Relaxed structures from a DFT study of the fcc Au(111) / bcc W(110) junction

They can include metastable forms and reference structures, such as a clean host or a free molecule. Learned potentials proposed many of the starting structures, and made any amorphous part.

One of the parted halves (W75), relaxed in r2SCAN with the first 30 atoms held:
75
Lattice="7.7394 0 0 0 13.5437 0 0 0 34" pbc="T T F"
W 3.07 0.158 25.022
W 5.65 1.06 25.022
W 0.49 1.963 25.022
W 3.07 2.866 25.022
W 5.65 3.769 25.022
W 0.49 4.672 25.022
W 3.07 5.575 25.022
W 5.65 6.478 25.022
W 0.49 7.381 25.022
W 3.07 8.284 25.022
W 5.65 9.187 25.022
W 0.49 10.09 25.022
W 3.07 10.993 25.022
W 5.65 11.895 25.022
W 0.49 12.798 25.022
W 6.94 0.158 27.277
W 1.78 1.06 27.277
W 4.36 1.963 27.277
W 6.94 2.866 27.277
W 1.78 3.769 27.277
W 4.36 4.672 27.277
W 6.94 5.575 27.277
W 1.78 6.478 27.277
W 4.36 7.381 27.277
W 6.94 8.284 27.277
W 1.78 9.187 27.277
W 4.36 10.09 27.277
W 6.94 10.993 27.277
W 1.78 11.895 27.277
W 4.36 12.798 27.277
W 6.94 0.158 18.329
W 1.781 1.06 18.329
W 4.361 1.963 18.329
W 6.94 2.867 18.329
W 1.781 3.769 18.329
W 4.361 4.672 18.329
W 6.94 5.575 18.329
W 1.781 6.478 18.329
W 4.36 7.38 18.329
W 6.94 8.284 18.329
W 1.781 9.187 18.329
W 4.36 10.089 18.329
W 6.94 10.993 18.329
W 1.78 11.895 18.329
W 4.36 12.798 18.329
W 3.07 0.157 20.508
W 5.65 1.06 20.508
W 0.49 1.963 20.509
W 3.07 2.866 20.508
W 5.65 3.769 20.509
W 0.491 4.672 20.509
W 3.07 5.575 20.508
W 5.65 6.478 20.509
W 0.491 7.381 20.509
W 3.07 8.284 20.509
W 5.65 9.187 20.509
W 0.491 10.089 20.509
W 3.07 10.992 20.509
W 5.65 11.895 20.509
W 0.491 12.798 20.509
W 6.94 0.157 22.766
W 1.78 1.06 22.766
W 4.36 1.963 22.766
W 6.94 2.866 22.766
W 1.78 3.769 22.766
W 4.36 4.672 22.766
W 6.94 5.575 22.766
W 1.78 6.478 22.766
W 4.36 7.381 22.766
W 6.94 8.284 22.766
W 1.78 9.187 22.766
W 4.36 10.09 22.766
W 6.94 10.992 22.766
W 1.78 11.895 22.766
W 4.36 12.798 22.766
